Relaxed point defects in WO3 (P-1)

Each is one defect in a periodic cell, named by the atoms that it adds and removes. Nearby atoms may have rearranged, and its site needn't be the most stable one. Unless it was free, the lattice is the bulk crystal's, which may come from another functional.

Sb in place of one W atom (O48SbW15, charge +2, atomic moments summing to 0.9 μB), loosely relaxed in r2SCAN:
64
Lattice="7.2555 -7.5415 -0.0012 -7.4664 -7.5079 0.0279 7.2525 -0.1609 -7.7466" pbc="T T T"
O 5.079 -11.438 -7.652
O 5.006 -3.875 -7.68
O 9.465 -4.291 -7.622
W 8.996 -11.27 -6.184
O 1.812 -9.476 -6.128
O 9.203 -9.497 -6.099
W 12.672 -7.854 -6.09
W 5.315 -7.849 -6.076
O 3.487 -7.485 -6.111
O 10.846 -7.45 -6.142
O 7.211 -3.712 -6.078
O 5.458 -13.356 -5.862
W 1.559 -11.211 -5.891
O 7.206 -11.241 -5.87
O 5.505 -5.821 -5.913
O 5.166 -9.603 -5.7
O 5.201 -2.068 -5.719
O -0.177 -7.836 -5.608
O 7.201 -7.836 -5.617
W 1.642 -7.467 -5.566
W 9.017 -7.472 -5.561
W 5.325 -4.071 -5.551
W 5.271 -11.606 -5.491
O 1.526 -5.68 -5.532
O 8.852 -5.7 -5.474
O 3.442 -11.565 -5.407
O 3.447 -4.05 -5.383
O 1.337 -10.96 -3.922
O 1.915 -7.867 -3.882
O 9.333 -7.764 -3.853
O -2.266 -7.565 -3.916
O 5.118 -7.582 -3.925
O 5.589 -11.614 -3.756
O 5.659 -4.082 -3.837
O 1.263 -2.537 -3.085
O 2.026 -5.764 -2.463
O 7.26 -7.364 -2.263
O 1.933 -13.086 -2.234
W 1.638 -11.104 -2.168
O 3.483 -11.026 -2.195
W -1.96 -7.751 -2.198
W 5.424 -7.764 -2.209
O -0.149 -7.326 -2.214
O 3.623 -3.528 -2.181
O -1.757 -9.524 -2.075
O 5.634 -9.545 -2.076
O 1.486 -1.927 -1.891
W 1.652 -14.772 -1.765
O 5.169 -5.778 -1.775
O -2.263 -5.741 -1.765
O -0.154 -11.597 -1.715
O 1.352 -9.379 -1.677
O 3.535 -7.856 -1.703
O -3.859 -7.842 -1.68
W 1.725 -7.483 -1.727
W -1.94 -3.985 -1.651
Sb 1.839 -4.035 -1.727
W -2.038 -11.51 -1.643
O -0.071 -4.148 -1.491
O 1.957 -11.482 -0.125
O -1.694 -7.736 -0.064
O 5.685 -7.748 -0.077
O -5.879 -7.174 -0.03
O 1.502 -7.144 -0.027

Si in place of one O atom (O47SiW16, charge +2), loosely relaxed in r2SCAN:
64
Lattice="7.2555 -7.5415 -0.0012 -7.4664 -7.5079 0.0279 7.2525 -0.1609 -7.7466" pbc="T T T"
O 12.814 -8.121 -7.708
O 8.804 -7.455 -7.685
O 4.954 -3.697 -7.723
O 1.453 -7.443 -7.639
O 5.744 -5.935 -6.313
O 7.286 -3.526 -6.205
O 7.128 -11.241 -6.076
W 5.334 -7.981 -6.057
W 5.663 -4.21 -6.086
O 5.523 -13.431 -6.036
W 1.779 -11.298 -6.03
W 8.975 -11.293 -6.005
W 12.675 -7.809 -5.995
O 3.559 -7.467 -5.977
O 10.844 -7.421 -5.958
O 1.958 -9.474 -5.893
O 9.235 -9.471 -5.909
O 8.77 -5.681 -5.694
W 5.363 -11.651 -5.561
O 5.078 -9.711 -5.576
O 7.175 -7.951 -5.601
O 1.641 -5.665 -5.625
O 3.482 -11.749 -5.507
O -0.179 -7.916 -5.546
W 1.68 -7.55 -5.519
W 8.997 -7.51 -5.53
O 4.878 -2.143 -5.286
Si 3.929 -3.256 -4.39
O 5.293 -4.273 -4.207
O 1.358 -11.134 -3.902
O 5.217 -7.494 -3.933
O -2.201 -7.397 -3.854
O 1.315 -3.598 -3.855
O 5.585 -11.766 -3.796
O 1.879 -7.656 -3.778
O 9.197 -7.649 -3.784
O 3.621 -3.348 -2.713
O 3.472 -11.028 -2.263
O -1.715 -9.537 -2.268
W 1.608 -11.109 -2.156
O 5.617 -9.534 -2.197
W -1.938 -7.754 -2.153
W 5.406 -7.753 -2.209
O -0.149 -7.253 -2.069
W 1.584 -3.604 -2.102
O 1.876 -13.118 -1.988
O 7.191 -7.287 -2.029
O 2.037 -5.569 -2.022
O 1.372 -9.377 -1.795
O 5.057 -5.716 -1.798
W -2.025 -3.975 -1.825
O 1.498 -1.851 -1.773
O -0.261 -11.616 -1.735
W -2.06 -11.48 -1.695
O -3.815 -7.821 -1.694
O 3.543 -7.832 -1.718
W 1.749 -7.333 -1.676
W -5.62 -7.325 -1.638
O -2.26 -5.714 -1.643
O -0.136 -4.052 -1.596
O 2.181 -3.772 -0.072
O 2.033 -11.299 0.005
O -2.327 -11.164 -0.004
O -1.748 -7.998 -0.049

Si in place of one O atom (O47SiW16, charge +4), loosely relaxed in r2SCAN:
64
Lattice="7.2555 -7.5415 -0.0012 -7.4664 -7.5079 0.0279 7.2525 -0.1609 -7.7466" pbc="T T T"
O 4.942 -11.397 -7.709
O 1.386 -7.299 -7.685
O 5.129 -3.863 -7.731
O 9.322 -4.381 -7.49
O 7.127 -11.231 -6.204
W 8.955 -11.193 -6.162
O 9.194 -9.443 -6.239
O 10.775 -7.438 -6.173
O 1.855 -9.471 -6.065
W 5.312 -7.821 -6.108
W 12.594 -7.833 -6.091
O 3.488 -7.443 -6.081
O 7.244 -3.683 -5.988
O 5.439 -13.344 -5.871
O 5.57 -5.815 -5.919
W 1.589 -11.172 -5.725
O 5.168 -9.567 -5.734
O 7.24 -7.834 -5.702
W 1.597 -7.418 -5.665
O 5.2 -2.039 -5.726
O -0.17 -7.828 -5.589
O 1.477 -5.684 -5.562
O 3.508 -4.051 -5.555
W 5.358 -4.072 -5.553
W 5.304 -11.587 -5.53
O 3.463 -11.54 -5.365
W 9.011 -7.51 -5.406
O 8.877 -5.755 -5.256
O 1.367 -3.569 -4.088
O -2.329 -7.55 -3.92
O 5.168 -7.579 -3.924
O 5.707 -11.557 -3.81
O 1.347 -10.998 -3.782
O 9.285 -8.044 -3.751
O 1.964 -7.815 -3.838
O 5.665 -4.074 -3.828
O -0.1 -7.283 -2.399
W 1.87 -3.388 -2.431
O 1.946 -13.252 -2.304
O 3.628 -3.438 -2.348
O 3.517 -11.045 -2.197
W -1.881 -7.714 -2.231
W 5.502 -7.72 -2.214
O 7.268 -7.254 -2.213
W 1.7 -11.494 -2.076
O -1.713 -9.491 -2.084
O 5.723 -9.518 -2.073
W 1.748 -7.865 -2.005
O -2.173 -5.699 -1.813
O 5.128 -5.737 -1.805
W -1.987 -11.495 -1.662
O 3.525 -7.808 -1.726
W -1.961 -3.926 -1.706
O -0.153 -11.654 -1.618
O -3.819 -7.792 -1.625
W -5.595 -7.551 -1.635
O 1.357 -9.497 -1.532
O 0.08 -4.228 -1.49
O 1.398 -1.857 -1.499
Si 1.332 -5.131 -0.858
O 1.397 -6.695 -0.467
O 2.008 -11.564 -0.108
O -1.68 -7.683 -0.098
O 5.649 -7.713 -0.07

Si in place of one O atom (O47SiW16, charge +3, atomic moments summing to 1 μB), loosely relaxed in r2SCAN:
64
Lattice="7.2555 -7.5415 -0.0012 -7.4664 -7.5079 0.0279 7.2525 -0.1609 -7.7466" pbc="T T T"
O 8.719 -7.443 -7.676
O 5.121 -3.743 -7.667
O 5.087 -11.348 -7.642
O 1.311 -7.442 -7.62
W 12.637 -7.646 -6.073
O 3.492 -7.288 -6.12
O 10.842 -7.255 -6.099
O 5.612 -13.332 -5.954
O 7.166 -11.155 -5.985
W 8.953 -11.168 -6.042
O 9.367 -9.429 -5.972
W 5.435 -7.902 -5.998
W 9.114 -3.908 -6.034
O 7.182 -3.595 -6
O 1.958 -9.501 -5.947
O 5.237 -5.756 -5.932
Si 3.541 -5.629 -5.885
O 3.448 -11.755 -5.569
O 5.012 -9.599 -5.634
O 1.866 -5.698 -5.605
O 8.719 -5.705 -5.621
W 5.436 -3.71 -5.601
O 4.983 -1.962 -5.612
W 5.279 -11.563 -5.543
O -0.23 -7.945 -5.466
O 7.184 -7.911 -5.522
W 1.554 -7.786 -5.543
W 9.061 -7.506 -5.536
O 1.675 -3.582 -3.965
O 1.424 -11.111 -3.924
O 5.075 -7.495 -3.943
O -2.29 -7.425 -3.892
O 5.467 -3.989 -3.876
O 5.515 -11.62 -3.815
O 1.911 -7.739 -3.833
O 9.318 -7.655 -3.822
W 1.678 -11.096 -2.174
O 3.519 -11.056 -2.178
W -1.965 -7.689 -2.181
W 5.396 -7.714 -2.212
O -0.154 -7.286 -2.168
O 7.212 -7.31 -2.188
W 1.787 -3.578 -2.184
O -1.776 -9.465 -2.115
O 5.597 -9.487 -2.133
O 1.977 -5.611 -2.079
O 3.605 -3.509 -2.076
O 1.87 -13.134 -1.978
O 1.411 -9.365 -1.81
O 5.151 -5.716 -1.755
O 1.504 -1.843 -1.829
O -0.177 -11.555 -1.738
O 3.536 -7.787 -1.669
W 1.726 -7.345 -1.669
O -2.214 -5.7 -1.654
O -0.074 -4.026 -1.739
W -1.907 -3.937 -1.654
W -2.004 -11.463 -1.63
O -3.834 -7.771 -1.594
W -5.636 -7.33 -1.621
O 1.944 -11.297 -0.014
O -1.657 -7.767 0.015
O 5.647 -7.742 -0.025
O 1.964 -3.858 -0.024

Si in place of one O atom (O47SiW16), loosely relaxed in r2SCAN:
64
Lattice="7.2555 -7.5415 -0.0012 -7.4664 -7.5079 0.0279 7.2525 -0.1609 -7.7466" pbc="T T T"
O 8.803 -7.479 -7.654
O 5.221 -3.843 -7.71
O 1.438 -7.298 -7.596
W 8.962 -11.268 -6.105
O 9.277 -9.496 -6.062
W 9.086 -3.728 -6.094
O 7.108 -11.122 -6.039
O 1.903 -9.466 -6.011
W 5.28 -7.852 -6.005
W 12.646 -7.855 -6.027
O 10.857 -7.384 -5.96
O 3.487 -7.346 -5.972
O 7.228 -3.631 -6.025
O 5.567 -13.365 -5.907
O 5.661 -5.842 -5.888
O 5.001 -9.597 -5.692
O 3.541 -4.179 -5.66
O 5.15 -2.063 -5.703
O 3.439 -11.716 -5.625
W 5.295 -11.62 -5.592
O 7.161 -7.964 -5.585
O -0.18 -7.913 -5.563
O 8.769 -5.739 -5.607
W 5.396 -4.095 -5.599
W 1.618 -7.454 -5.502
W 8.967 -7.518 -5.509
O 1.399 -5.665 -5.51
O 1.477 -11.163 -3.97
O 1.574 -3.519 -3.973
O -2.196 -7.511 -3.88
O 5.118 -7.549 -3.889
O 5.514 -11.598 -3.843
O 9.176 -7.799 -3.787
O 1.893 -7.728 -3.77
O 5.545 -4.055 -3.833
O 1.931 -13.223 -2.182
W 1.649 -11.375 -2.233
W 5.355 -7.767 -2.15
W 1.702 -3.454 -2.225
O 3.616 -3.186 -2.161
O 3.518 -11.058 -2.124
O 5.75 -9.533 -2.125
W -2.007 -7.53 -2.134
O -0.092 -7.246 -2.096
O -1.629 -9.419 -1.999
O 7.127 -7.166 -2.028
Si 2.873 -5.645 -1.953
O 4.508 -5.674 -1.878
O -0.233 -11.707 -1.829
O 1.284 -9.575 -1.788
O -2.248 -5.695 -1.767
O 0.002 -4.121 -1.813
W -2.026 -11.178 -1.733
O 3.556 -8.144 -1.66
O -3.844 -7.817 -1.674
W -1.921 -3.867 -1.713
W 1.628 -7.765 -1.605
W -5.685 -7.419 -1.582
O 1.368 -1.746 -1.553
O 1.852 -11.477 -0.071
O 2.019 -3.881 -0.091
O -2.191 -11.24 0.024
O -1.754 -7.699 -0.007
O 5.568 -7.705 -0.038

Si in place of one O atom (O47SiW16, charge +1, atomic moments summing to 1 μB), loosely relaxed in r2SCAN:
64
Lattice="7.2555 -7.5415 -0.0012 -7.4664 -7.5079 0.0279 7.2525 -0.1609 -7.7466" pbc="T T T"
O 8.812 -7.471 -7.666
O 5.221 -3.845 -7.718
O 1.443 -7.303 -7.623
W 8.967 -11.258 -6.106
O 9.278 -9.492 -6.066
W 9.088 -3.727 -6.099
O 7.114 -11.126 -6.022
O 1.9 -9.471 -6.027
W 5.287 -7.854 -6.012
W 12.651 -7.858 -6.038
O 3.486 -7.356 -5.962
O 10.86 -7.384 -5.96
O 7.229 -3.634 -6.017
O 5.564 -13.363 -5.91
O 5.654 -5.839 -5.885
O 5.013 -9.596 -5.695
O 3.54 -4.173 -5.651
O 5.153 -2.061 -5.704
O 3.439 -11.708 -5.626
W 5.298 -11.622 -5.586
O 7.167 -7.955 -5.604
O -0.178 -7.913 -5.58
O 8.775 -5.735 -5.59
W 5.398 -4.095 -5.587
W 8.974 -7.51 -5.507
W 1.621 -7.449 -5.499
O 1.401 -5.671 -5.518
O 1.477 -11.151 -3.951
O 1.576 -3.52 -3.954
O 5.134 -7.558 -3.884
O -2.19 -7.506 -3.875
O 5.506 -11.607 -3.834
O 9.174 -7.8 -3.784
O 1.872 -7.72 -3.763
O 5.549 -4.057 -3.822
O 1.928 -13.213 -2.178
W 1.633 -11.37 -2.221
W 1.66 -3.479 -2.207
O 3.513 -11.039 -2.116
O 5.769 -9.546 -2.125
W 5.348 -7.785 -2.148
W -2.025 -7.535 -2.131
O -0.101 -7.191 -2.09
O 3.624 -3.22 -2.134
O -1.611 -9.409 -2.008
O 7.137 -7.179 -2.035
O 4.535 -5.68 -1.869
Si 2.908 -5.64 -1.94
O -0.23 -11.705 -1.824
O 1.283 -9.558 -1.768
O -2.271 -5.694 -1.768
O -0.009 -4.167 -1.812
W -2.036 -11.167 -1.736
O 3.555 -8.126 -1.692
O -3.842 -7.824 -1.697
W -1.947 -3.872 -1.717
W 1.596 -7.747 -1.617
W -5.702 -7.416 -1.603
O 1.397 -1.76 -1.563
O 1.856 -11.47 -0.073
O 5.567 -7.715 -0.051
O 2.008 -3.911 -0.093
O -2.174 -11.231 0.02
O -1.761 -7.696 -0.017

Zr in place of one W atom (O48W15Zr, charge -2), loosely relaxed in r2SCAN:
64
Lattice="7.2555 -7.5415 -0.0012 -7.4664 -7.5079 0.0279 7.2525 -0.1609 -7.7466" pbc="T T T"
O 4.921 -11.38 -7.71
O 1.375 -7.389 -7.696
O 8.707 -7.361 -7.729
O 5.076 -3.834 -7.717
O 6.949 -11.002 -6.17
Zr 8.947 -11.278 -6.064
O 9.345 -9.31 -6.083
W 12.616 -7.843 -6.052
O 3.484 -7.309 -6.072
O 10.887 -7.285 -6.067
O 7.238 -3.575 -6.096
O 1.942 -9.49 -5.987
W 5.247 -7.832 -6.028
W 9.083 -3.786 -6.018
O 5.612 -13.367 -5.918
O 5.706 -5.834 -5.948
O 5.104 -2.043 -5.675
W 5.328 -11.618 -5.561
O 4.948 -9.543 -5.614
O 1.319 -5.782 -5.551
O 8.78 -5.723 -5.615
W 5.414 -4.096 -5.561
O 3.456 -11.69 -5.51
O -0.196 -7.989 -5.517
O 7.143 -7.923 -5.515
W 8.954 -7.577 -5.538
W 1.587 -7.543 -5.524
O 3.628 -4.212 -5.469
O 1.391 -11.131 -3.873
O -2.26 -7.506 -3.882
O 5.081 -7.502 -3.891
O 5.635 -11.627 -3.815
O 1.953 -7.754 -3.806
O 9.287 -7.781 -3.811
O 5.739 -4.09 -3.824
O 1.411 -3.502 -3.84
O 3.554 -11.025 -2.28
W -1.929 -7.713 -2.163
W 5.432 -7.728 -2.177
O -0.139 -7.275 -2.193
O 7.223 -7.305 -2.199
O 3.609 -3.52 -2.239
O 1.91 -13.183 -2.145
W 1.676 -11.103 -2.076
O -1.729 -9.496 -2.096
O 5.648 -9.51 -2.118
O 2.016 -5.622 -2.136
W 1.746 -3.584 -2.119
O 1.392 -9.347 -1.776
O 5.122 -5.756 -1.76
O -0.196 -11.585 -1.661
W -2.037 -11.488 -1.678
W 1.766 -7.351 -1.702
W -5.592 -7.343 -1.687
O -2.242 -5.738 -1.731
W -1.939 -3.96 -1.695
O 1.502 -1.851 -1.708
O -3.808 -7.834 -1.631
O 3.548 -7.841 -1.631
O -0.071 -4.079 -1.631
O 1.997 -11.458 -0.226
O -1.701 -7.779 -0.021
O 5.666 -7.773 -0.047
O 2.07 -3.901 -0.019

Zr in place of one W atom (O48W15Zr), loosely relaxed in r2SCAN:
64
Lattice="7.2555 -7.5415 -0.0012 -7.4664 -7.5079 0.0279 7.2525 -0.1609 -7.7466" pbc="T T T"
O 8.793 -7.405 -7.685
O 1.548 -7.232 -7.624
O 7.089 -11.115 -6.161
O 9.305 -9.409 -6.171
W 12.638 -7.86 -6.06
O 7.251 -3.597 -6.147
O 5.529 -13.358 -6.013
W 5.27 -7.848 -6.044
O 10.859 -7.358 -6.004
O 5.654 -5.837 -6.002
O 3.505 -7.281 -5.902
W 8.997 -11.119 -5.819
O 1.936 -9.34 -5.782
O 3.383 -11.689 -5.744
W 5.329 -11.605 -5.699
O 4.981 -9.583 -5.702
O 7.161 -7.936 -5.658
W 5.47 -4.086 -5.678
O 5.166 -2.061 -5.695
W 1.624 -11.076 -5.645
O -0.174 -7.838 -5.628
W 8.96 -7.443 -5.558
O 8.756 -5.684 -5.605
O 3.54 -4.1 -5.599
W 1.608 -7.355 -5.484
O 1.384 -5.592 -5.474
O 1.391 -3.285 -4.066
O 5.458 -11.65 -3.944
O 1.396 -11.102 -3.878
O 5.25 -7.569 -3.898
O -2.174 -7.533 -3.915
O 5.743 -4.133 -3.944
O 9.193 -7.797 -3.841
O 1.823 -7.649 -3.754
O 3.765 -3.534 -2.417
O 3.45 -11.06 -2.252
W -1.94 -7.768 -2.18
W 5.424 -7.838 -2.167
O 1.932 -13.2 -2.14
O 5.579 -9.615 -2.147
O -1.637 -9.519 -2.12
O 7.334 -7.625 -2.051
O -0.151 -7.249 -2.08
Zr 1.763 -3.667 -2.111
O 2.127 -5.667 -2.005
O -0.145 -11.651 -1.787
W 1.661 -11.126 -1.799
O -3.88 -8.052 -1.765
O -2.41 -5.824 -1.79
O 5.216 -5.836 -1.819
O -0.202 -4.285 -1.836
W -1.979 -4.07 -1.751
W 5.413 -4.039 -1.807
O 1.346 -9.381 -1.697
O 3.548 -7.919 -1.733
W 1.75 -7.377 -1.676
W -5.565 -7.317 -1.614
O 1.338 -2.144 -0.814
O -1.834 -7.765 -0.051
O 5.586 -7.816 -0.062
O 2.114 -3.228 -0.089
O 1.913 -11.451 -0.031
O -2.257 -11.241 -0.048
O -2.165 -3.742 -0.02

Zr in place of one W atom (O48W15Zr, charge +2), loosely relaxed in r2SCAN:
64
Lattice="7.2555 -7.5415 -0.0012 -7.4664 -7.5079 0.0279 7.2525 -0.1609 -7.7466" pbc="T T T"
O 4.987 -11.365 -7.684
O 8.788 -7.37 -7.718
O 1.458 -7.165 -7.72
O 9.542 -4.262 -7.575
W 9.033 -11.28 -6.207
O 9.254 -9.525 -6.063
O 1.878 -9.429 -6.084
W 5.32 -7.793 -6.082
W 12.665 -7.817 -6.099
O 10.85 -7.422 -6.054
O 7.276 -3.659 -6.121
O 7.208 -11.214 -6.024
O 3.491 -7.382 -6.028
O 5.465 -13.303 -5.876
W 1.624 -11.168 -5.874
O 5.602 -5.79 -5.931
O 5.134 -9.557 -5.762
O 5.232 -2.04 -5.78
O 7.196 -7.865 -5.671
O -0.159 -7.789 -5.697
W 5.303 -11.551 -5.55
W 5.411 -4.04 -5.591
W 9.004 -7.46 -5.526
W 1.649 -7.4 -5.526
O 3.538 -4.067 -5.482
O 8.842 -5.696 -5.421
O 1.519 -5.606 -5.415
O 3.475 -11.543 -5.334
O 5.18 -7.543 -3.956
O 1.302 -10.947 -3.9
O -2.189 -7.56 -3.941
O 5.765 -4.023 -3.88
O 5.678 -11.491 -3.809
O 9.225 -7.857 -3.827
O 1.827 -7.83 -3.841
O 0.655 -4.893 -2.886
O 1.838 -5.612 -2.39
O 3.747 -3.374 -2.38
O 1.924 -13.108 -2.324
W 1.577 -11.346 -2.188
O 3.479 -10.926 -2.245
W -1.938 -7.691 -2.207
W 5.447 -7.678 -2.225
O -0.143 -7.233 -2.158
O 7.214 -7.145 -2.201
O 5.686 -9.461 -2.079
O -1.656 -9.444 -2.052
O -2.347 -5.67 -1.904
O 3.507 -7.656 -1.803
O 5.119 -5.675 -1.824
W -2.088 -3.909 -1.793
O -0.161 -11.574 -1.659
W -2.077 -11.429 -1.678
O -3.838 -7.774 -1.725
W 1.675 -7.649 -1.663
W -5.646 -7.445 -1.659
Zr 1.946 -3.563 -1.661
O 1.391 -9.421 -1.604
O -0.039 -4.398 -1.638
O 1.335 -1.702 -1.563
O 2.042 -11.514 -0.141
O 5.593 -7.665 -0.101
O -1.76 -7.633 -0.083
O -2.083 -3.705 -0.041

Zr in place of one W atom (O48W15Zr, charge -1, atomic moments summing to 0.8 μB), loosely relaxed in r2SCAN:
64
Lattice="7.2555 -7.5415 -0.0012 -7.4664 -7.5079 0.0279 7.2525 -0.1609 -7.7466" pbc="T T T"
O 4.942 -11.386 -7.71
O 1.362 -7.433 -7.705
O 5.092 -3.839 -7.702
O 6.954 -11.034 -6.154
O 9.329 -9.319 -6.075
W 12.61 -7.837 -6.057
O 3.485 -7.322 -6.085
O 10.879 -7.294 -6.076
W 9.087 -3.795 -6.076
O 7.244 -3.574 -6.136
O 1.94 -9.49 -6.001
W 5.244 -7.83 -6.036
O 5.591 -13.362 -5.883
Zr 8.942 -11.268 -5.892
O 5.7 -5.824 -5.93
O 8.782 -5.703 -5.656
O 5.127 -2.039 -5.683
O 4.962 -9.545 -5.634
W 8.95 -7.567 -5.55
O 1.338 -5.783 -5.631
W 5.436 -4.086 -5.555
O 3.436 -11.679 -5.531
W 5.316 -11.611 -5.547
O -0.196 -7.975 -5.515
O 7.146 -7.896 -5.51
W 1.584 -7.561 -5.544
O 3.64 -4.183 -5.467
O 1.358 -11.113 -3.933
O -2.262 -7.511 -3.881
O 5.085 -7.515 -3.895
O 5.586 -11.6 -3.793
O 1.943 -7.723 -3.821
O 9.292 -7.735 -3.821
O 5.774 -4.071 -3.818
O 1.382 -3.508 -3.823
W 1.642 -11.095 -2.181
O 3.506 -11.028 -2.209
W -1.922 -7.711 -2.165
W 5.435 -7.729 -2.182
O -0.134 -7.277 -2.202
O 7.229 -7.304 -2.214
O 3.621 -3.518 -2.244
O 1.897 -13.139 -2.1
O -1.724 -9.495 -2.087
O 5.639 -9.513 -2.104
O 2.016 -5.61 -2.134
W 1.76 -3.576 -2.095
O 1.398 -9.355 -1.816
O 5.143 -5.742 -1.775
W -2.03 -11.48 -1.677
W -5.591 -7.327 -1.693
W 1.769 -7.343 -1.712
O -2.229 -5.727 -1.735
W -1.92 -3.957 -1.677
O 1.516 -1.841 -1.734
O -0.154 -11.584 -1.627
O -3.812 -7.808 -1.64
O 3.55 -7.828 -1.646
O -0.064 -4.07 -1.617
O 1.99 -11.451 -0.181
O 2.098 -3.895 -0.067
O -1.693 -7.761 -0.028
O 5.67 -7.746 -0.05
O 1.46 -7.214 0.008

Zr in place of one W atom (O48W15Zr, charge +1, atomic moments summing to 0.8 μB), loosely relaxed in r2SCAN:
64
Lattice="7.2555 -7.5415 -0.0012 -7.4664 -7.5079 0.0279 7.2525 -0.1609 -7.7466" pbc="T T T"
O 4.93 -11.404 -7.692
O 8.776 -7.252 -7.707
O 5.069 -3.9 -7.676
O 1.428 -7.219 -7.643
O 9.604 -10.15 -7.2
O 1.935 -9.426 -6.188
O 6.944 -11.164 -6.127
W 9.065 -3.673 -6.077
O 7.237 -3.596 -6.148
W 5.335 -7.877 -6.023
O 10.686 -7.725 -6.027
O 3.524 -7.355 -5.982
W 5.424 -0.398 -6.003
O 5.356 -13.436 -5.891
O 5.773 -5.904 -5.909
O 7.33 -8.151 -5.711
O 5.016 -9.583 -5.634
O -0.192 -7.975 -5.6
Zr 1.595 -3.859 -5.59
O 5.191 -2.132 -5.625
W 5.261 -11.658 -5.541
O 3.37 -11.621 -5.486
W 1.669 -7.561 -5.529
W 8.967 -7.331 -5.488
W 5.424 -4.161 -5.529
O 1.311 -5.796 -5.405
O 8.695 -5.602 -5.432
O 3.631 -4.251 -5.423
O 1.324 -10.896 -3.968
O -2.273 -7.54 -3.898
O 5.246 -7.544 -3.913
O 5.559 -11.649 -3.804
O 1.917 -7.832 -3.823
O 9.201 -7.702 -3.777
O 5.792 -4.128 -3.806
O 1.385 -3.219 -3.729
W 1.635 -11.007 -2.245
O 3.483 -11.041 -2.212
W -1.954 -7.715 -2.17
W 5.419 -7.739 -2.169
O -0.154 -7.304 -2.171
O 1.929 -5.578 -2.217
O 3.606 -3.559 -2.195
O 1.845 -13.045 -2.095
O -1.782 -9.5 -2.085
O 5.576 -9.522 -2.084
O 7.238 -7.361 -2.075
W 1.775 -3.494 -1.974
O 1.398 -9.303 -1.783
O 5.208 -5.75 -1.758
O 3.539 -7.751 -1.719
O -3.832 -7.73 -1.658
W 1.739 -7.277 -1.693
O -2.204 -5.729 -1.746
W -1.929 -3.96 -1.656
W 1.645 -14.768 -1.633
W -2.001 -11.482 -1.65
O -0.131 -11.508 -1.6
O -0.072 -4.006 -1.605
O 1.592 -1.8 -1.501
O 2.016 -11.174 -0.01
O -1.745 -7.777 -0.024
O 5.566 -7.811 -0.005
O 2.087 -4.002 -0.026

Ta in place of one W atom (O48TaW15, charge -1), loosely relaxed in r2SCAN:
64
Lattice="7.2555 -7.5415 -0.0012 -7.4664 -7.5079 0.0279 7.2525 -0.1609 -7.7466" pbc="T T T"
O 4.969 -11.367 -7.695
O 1.365 -7.41 -7.69
O 8.714 -7.397 -7.718
O 5.109 -3.835 -7.704
Ta 8.95 -11.242 -6.072
O 7.034 -11.084 -6.087
W 12.631 -7.857 -6.053
O 3.489 -7.351 -6.082
O 10.87 -7.349 -6.088
O 7.229 -3.608 -6.062
O 1.912 -9.471 -5.982
O 9.291 -9.393 -6.031
W 5.269 -7.843 -6.034
W 9.078 -3.747 -6.045
O 5.558 -13.363 -5.927
O 5.662 -5.838 -5.947
O 5.141 -2.053 -5.656
W 5.311 -11.616 -5.561
O 4.997 -9.567 -5.625
O 1.386 -5.717 -5.593
O 8.789 -5.724 -5.62
W 5.395 -4.099 -5.565
O 3.441 -11.68 -5.524
O -0.189 -7.919 -5.515
O 7.157 -7.91 -5.522
W 1.603 -7.492 -5.534
W 8.966 -7.539 -5.545
O 3.576 -4.166 -5.524
O 1.395 -11.117 -3.873
O -2.269 -7.501 -3.885
O 5.083 -7.51 -3.897
O 1.465 -3.543 -3.888
O 5.575 -11.646 -3.814
O 1.954 -7.706 -3.817
O 9.304 -7.732 -3.822
O 5.682 -4.117 -3.823
O 3.53 -11.048 -2.218
W -1.93 -7.72 -2.17
W 5.43 -7.736 -2.185
O -0.138 -7.287 -2.194
O 7.224 -7.312 -2.204
W 1.754 -3.589 -2.155
O 3.612 -3.528 -2.214
O 1.903 -13.164 -2.092
W 1.667 -11.11 -2.109
O -1.735 -9.503 -2.108
O 5.633 -9.519 -2.125
O 2.01 -5.621 -2.107
O 1.397 -9.357 -1.794
O 1.504 -1.851 -1.768
O -0.185 -11.591 -1.675
W -2.032 -11.493 -1.668
W 1.764 -7.356 -1.695
W -5.595 -7.346 -1.678
O 5.132 -5.759 -1.737
O -2.228 -5.741 -1.717
O -0.068 -4.075 -1.672
W -1.928 -3.968 -1.683
O -3.811 -7.827 -1.627
O 3.547 -7.838 -1.637
O 1.948 -11.387 -0.119
O -1.688 -7.788 -0.023
O 5.676 -7.797 -0.042
O 2.048 -3.864 -0.035

Ta in place of one W atom (O48TaW15, charge +1), loosely relaxed in r2SCAN:
64
Lattice="7.2555 -7.5415 -0.0012 -7.4664 -7.5079 0.0279 7.2525 -0.1609 -7.7466" pbc="T T T"
O 5.012 -3.869 -7.662
O 5.101 -11.391 -7.649
W 9.025 -11.252 -6.158
O 9.255 -9.479 -6.074
W 5.278 -7.856 -6.051
W 12.641 -7.861 -6.072
O 3.48 -7.428 -6.094
O 10.854 -7.394 -6.114
O 7.208 -3.655 -6.07
W 1.598 -11.225 -5.956
O 1.87 -9.473 -6.022
O 5.522 -13.355 -5.904
O 5.548 -5.825 -5.917
O 7.213 -11.189 -5.84
O 5.094 -9.605 -5.662
O 5.148 -2.065 -5.682
O -0.184 -7.878 -5.58
O 7.182 -7.879 -5.59
W 1.611 -7.468 -5.553
W 8.98 -7.482 -5.578
O 1.474 -5.68 -5.554
O 8.794 -5.698 -5.599
W 5.379 -4.075 -5.559
O 3.432 -11.646 -5.514
W 5.301 -11.615 -5.52
O 3.457 -4.082 -5.377
O 1.352 -11.066 -3.933
O 1.909 -7.806 -3.858
O 9.307 -7.699 -3.866
O 5.102 -7.57 -3.917
O -2.248 -7.537 -3.909
O 5.513 -11.655 -3.778
O 5.696 -4.103 -3.839
O 1.283 -2.538 -3.2
O 2.015 -5.727 -2.318
W 1.665 -11.153 -2.195
O 3.485 -11.022 -2.224
W 5.453 -7.77 -2.203
W -1.936 -7.749 -2.189
O -0.144 -7.274 -2.18
O 7.231 -7.288 -2.246
O 3.705 -3.548 -2.188
O 1.941 -13.14 -2.13
O -1.681 -9.514 -2.09
O 5.638 -9.545 -2.083
Ta 1.855 -3.885 -1.909
O 1.38 -1.874 -1.855
O -0.131 -11.634 -1.702
O 1.36 -9.399 -1.745
O -3.831 -7.871 -1.684
O 3.537 -7.853 -1.681
W 1.742 -7.497 -1.715
W -5.592 -7.335 -1.737
O -2.305 -5.76 -1.726
O 5.153 -5.777 -1.738
W -1.999 -11.524 -1.636
O -0.126 -4.191 -1.592
W -1.927 -4.013 -1.633
O 1.983 -11.445 -0.097
O 5.669 -7.786 -0.057
O -1.706 -7.768 -0.036
O -5.875 -7.296 -0.003
O 1.505 -7.217 -0.001
O 2.083 -3.913 -0.002
